Relaxed structures: Tl2SCl6

In Tl2SCl6, a fraction x of the Cl atoms was replaced by Br. Every composition used one cell of 9 atoms with 6 of these sites, and the atoms and the lattice relaxed.

Tl2SCl6 (Fm-3m), relaxed in HSE06 (our DFT code):
{"group": "Fm-3m", "cell": {"a": 9.967}, "sites": [["Cl", "24e", 0, 0, 0.2315], ["S", "4a", 0, 0, 0], ["Tl", "8c", 0.25, 0.25, 0.25]]}

Tl2SCl6 (Fm-3m), relaxed in r2SCAN (our DFT code):
{"group": "Fm-3m", "cell": {"a": 9.8}, "sites": [["Cl", "24e", 0, 0, 0.2378], ["S", "4a", 0, 0, 0], ["Tl", "8c", 0.25, 0.25, 0.25]]}

Tl2SCl6 (Fm-3m), relaxed in LDA (our DFT code):
{"group": "Fm-3m", "cell": {"a": 9.387}, "sites": [["Cl", "24e", 0, 0, 0.2445], ["S", "4a", 0, 0, 0], ["Tl", "8c", 0.25, 0.25, 0.25]]}

Tl2SCl6 (Fm-3m), relaxed in optPBE-vdW (VASP):
{"group": "Fm-3m", "cell": {"a": 9.892}, "sites": [["Cl", "24e", 0, 0, 0.2391], ["S", "4a", 0, 0, 0], ["Tl", "8c", 0.25, 0.25, 0.25]]}

Tl2SCl6 (Fm-3m), relaxed in LAK (VASP):
{"group": "Fm-3m", "cell": {"a": 9.865}, "sites": [["Cl", "24e", 0, 0, 0.2374], ["S", "4a", 0, 0, 0], ["Tl", "8c", 0.25, 0.25, 0.25]]}

Tl2SCl6 (Fm-3m), relaxed in LC-ωPBE (our DFT code):
{"group": "Fm-3m", "cell": {"a": 9.864}, "sites": [["Cl", "24e", 0, 0, 0.2305], ["S", "4a", 0, 0, 0], ["Tl", "8c", 0.25, 0.25, 0.25]]}

Tl2SBr2Cl4 (I4/mmm), relaxed in HSE06 (our DFT code):
{"group": "I4/mmm", "cell": {"a": 7.144, "c": 10.182}, "sites": [["Br", "4e", 0, 0, 0.2434], ["Cl", "8h", 0.2282, 0.2282, 0], ["S", "2a", 0, 0, 0], ["Tl", "4d", 0, 0.5, 0.25]]}

Tl2SBr2Cl4 (I4/mmm), relaxed in LDA (our DFT code):
{"group": "I4/mmm", "cell": {"a": 6.727, "c": 9.639}, "sites": [["Br", "4e", 0, 0, 0.2551], ["Cl", "8h", 0.2412, 0.2412, 0], ["S", "2a", 0, 0, 0], ["Tl", "4d", 0, 0.5, 0.25]]}

Tl2SBr2Cl4 (I4/mmm), relaxed in optPBE-vdW (VASP):
{"group": "I4/mmm", "cell": {"a": 7.111, "c": 10.115}, "sites": [["Br", "4e", 0, 0, 0.2515], ["Cl", "8h", 0.2351, 0.2351, 0], ["S", "2a", 0, 0, 0], ["Tl", "4d", 0, 0.5, 0.25]]}

Tl2SBr2Cl4 (I4/mmm), relaxed in LAK (VASP):
{"group": "I4/mmm", "cell": {"a": 7.132, "c": 10.014}, "sites": [["Br", "4e", 0, 0, 0.2523], ["Cl", "8h", 0.232, 0.232, 0], ["S", "2a", 0, 0, 0], ["Tl", "4d", 0, 0.5, 0.25]]}

Tl2SBr2Cl4 (I4/mmm), relaxed in LC-ωPBE (our DFT code):
{"group": "I4/mmm", "cell": {"a": 7.073, "c": 10.054}, "sites": [["Br", "4e", 0, 0, 0.2421], ["Cl", "8h", 0.2272, 0.2272, 0], ["S", "2a", 0, 0, 0], ["Tl", "4d", 0, 0.5, 0.25]]}

Tl2SBr3Cl3 (Fmm2), relaxed in PBEsol (VASP):
{"group": "Fmm2", "cell": {"a": 9.726, "b": 9.961, "c": 9.9}, "sites": [["Br", "4a", 0, 0, 0.2467], ["Br", "8c", 0, 0.2489, 0.9984], ["Cl", "4a", 0, 0, 0.763], ["Cl", "8d", 0.2369, 0, 0.9975], ["S", "4a", 0, 0, 0.9976], ["Tl", "8b", 0.25, 0.25, 0.2505]]}

Tl2SBr3Cl3 (Fmm2), relaxed in r2SCAN (our DFT code):
{"group": "Fmm2", "cell": {"a": 9.948, "b": 10.147, "c": 10.108}, "sites": [["Br", "4a", 0, 0, 0.7564], ["Br", "8c", 0, 0.2466, 0.0015], ["Cl", "4a", 0, 0, 0.2346], ["Cl", "8d", 0.234, 0, 0.0025], ["S", "4a", 0, 0, 0.0022], ["Tl", "8b", 0.25, 0.25, 0.2494]]}

Tl2SBr3Cl3 (Fmm2), relaxed in LDA (our DFT code):
{"group": "Fmm2", "cell": {"a": 9.491, "b": 9.743, "c": 9.68}, "sites": [["Br", "4a", 0, 0, 0.2499], ["Br", "8c", 0, 0.2475, 0.499], ["Cl", "4a", 0, 0, 0.7585], ["Cl", "8d", 0.2414, 0, 0.9981], ["S", "4a", 0, 0, 0.998], ["Tl", "8b", 0.25, 0.25, 0.2497]]}

Tl2SBr3Cl3 (Fmm2), relaxed in optPBE-vdW (VASP):
{"group": "Fmm2", "cell": {"a": 10.056, "b": 10.235, "c": 10.208}, "sites": [["Br", "4a", 0, 0, 0.245], ["Br", "8c", 0, 0.2486, 0.999], ["Cl", "4a", 0, 0, 0.7637], ["Cl", "8d", 0.2349, 0, 0.9982], ["S", "4a", 0, 0, 0.9982], ["Tl", "8b", 0.25, 0.25, 0.2494]]}

Tl2SBr3Cl3 (Fmm2), relaxed in LAK (VASP):
{"group": "Fmm2", "cell": {"a": 10.088, "b": 10.176, "c": 10.216}, "sites": [["Br", "4a", 0, 0, 0.2426], ["Br", "8c", 0, 0.2483, 0.9992], ["Cl", "4a", 0, 0, 0.7659], ["Cl", "8d", 0.2317, 0, 0.9981], ["S", "4a", 0, 0, 0.9988], ["Tl", "8b", 0.25, 0.25, 0.249]]}

Tl2SBr3Cl3 (Fmm2), relaxed in LC-ωPBE (our DFT code):
{"group": "Fmm2", "cell": {"a": 10.01, "b": 10.159, "c": 10.141}, "sites": [["Br", "4a", 0, 0, 0.7615], ["Br", "8c", 0, 0.2396, 0.0023], ["Cl", "4a", 0, 0, 0.2255], ["Cl", "8d", 0.2268, 0, 0.0035], ["S", "4a", 0, 0, 0.0031], ["Tl", "8b", 0.25, 0.25, 0.2492]]}

Tl2SBr5Cl (I4mm), relaxed in PBEsol (VASP):
{"group": "I4mm", "cell": {"a": 7.115, "c": 9.903}, "sites": [["Br", "2a", 0, 0, 0.7539], ["Br", "8c", 0.2464, 0.2464, 0.002], ["Cl", "2a", 0, 0, 0.2365], ["S", "2a", 0, 0, 0.0025], ["Tl", "4b", 0, 0.5, 0.2496]]}

Tl2SBr5Cl (I4mm), relaxed in r2SCAN (our DFT code):
{"group": "I4mm", "cell": {"a": 7.266, "c": 10.137}, "sites": [["Br", "2a", 0, 0, 0.7574], ["Br", "8c", 0.2435, 0.2435, 0.0019], ["Cl", "2a", 0, 0, 0.2336], ["S", "2a", 0, 0, 0.0022], ["Tl", "4b", 0, 0.5, 0.2495]]}

Tl2SBr5Cl (I4mm), relaxed in LDA (our DFT code):
{"group": "I4mm", "cell": {"a": 6.966, "c": 9.68}, "sites": [["Br", "2a", 0, 0, 0.2493], ["Br", "8c", 0.2496, 0.2496, 0.9986], ["Cl", "2a", 0, 0, 0.759], ["S", "2a", 0, 0, 0.9978], ["Tl", "4b", 0, 0.5, 0.2496]]}

Tl2SBr5Cl (I4mm), relaxed in optPBE-vdW (VASP):
{"group": "I4mm", "cell": {"a": 7.339, "c": 10.246}, "sites": [["Br", "2a", 0, 0, 0.2438], ["Br", "8c", 0.2451, 0.2451, 0.9986], ["Cl", "2a", 0, 0, 0.765], ["S", "2a", 0, 0, 0.9981], ["Tl", "4b", 0, 0.5, 0.2494]]}

Tl2SBr5Cl (I4mm), relaxed in LAK (VASP):
{"group": "I4mm", "cell": {"a": 7.337, "c": 10.278}, "sites": [["Br", "2a", 0, 0, 0.7593], ["Br", "8c", 0.2434, 0.2434, 0.0015], ["Cl", "2a", 0, 0, 0.2324], ["S", "2a", 0, 0, 0.0014], ["Tl", "4b", 0, 0.5, 0.2505]]}

Tl2SBr5Cl (I4mm), relaxed in LC-ωPBE (our DFT code):
{"group": "I4mm", "cell": {"a": 7.262, "c": 10.177}, "sites": [["Br", "2a", 0, 0, 0.7628], ["Br", "8c", 0.2369, 0.2369, 0.0026], ["Cl", "2a", 0, 0, 0.2248], ["S", "2a", 0, 0, 0.0029], ["Tl", "4b", 0, 0.5, 0.2495]]}

Tl2SBr6 (Fm-3m), unstable to distortion according to a learned potential, relaxed in PBEsol (VASP):
{"group": "Fm-3m", "cell": {"a": 10.074}, "sites": [["Br", "24e", 0, 0, 0.2459], ["S", "4a", 0, 0, 0], ["Tl", "8c", 0.25, 0.25, 0.25]]}

Tl2SBr6 (Fm-3m), unstable to distortion according to a learned potential, relaxed in r2SCAN (our DFT code):
{"group": "Fm-3m", "cell": {"a": 10.303}, "sites": [["Br", "24e", 0, 0, 0.2428], ["S", "4a", 0, 0, 0], ["Tl", "8c", 0.25, 0.25, 0.25]]}

Tl2SBr6 (Fm-3m), unstable to distortion according to a learned potential, relaxed in LDA (our DFT code):
{"group": "Fm-3m", "cell": {"a": 9.867}, "sites": [["Br", "24e", 0, 0, 0.2491], ["S", "4a", 0, 0, 0], ["Tl", "8c", 0.25, 0.25, 0.25]]}

Tl2SBr6 (Fm-3m), unstable to distortion according to a learned potential, relaxed in optPBE-vdW (VASP):
{"group": "Fm-3m", "cell": {"a": 10.414}, "sites": [["Br", "24e", 0, 0, 0.2443], ["S", "4a", 0, 0, 0], ["Tl", "8c", 0.25, 0.25, 0.25]]}

Tl2SBr6 (Fm-3m), unstable to distortion according to a learned potential, relaxed in LAK (VASP):
{"group": "Fm-3m", "cell": {"a": 10.428}, "sites": [["Br", "24e", 0, 0, 0.2422], ["S", "4a", 0, 0, 0], ["Tl", "8c", 0.25, 0.25, 0.25]]}

Tl2SBr6 (Fm-3m), unstable to distortion according to a learned potential, relaxed in LC-ωPBE (our DFT code):
{"group": "Fm-3m", "cell": {"a": 10.296}, "sites": [["Br", "24e", 0, 0, 0.2363], ["S", "4a", 0, 0, 0], ["Tl", "8c", 0.25, 0.25, 0.25]]}
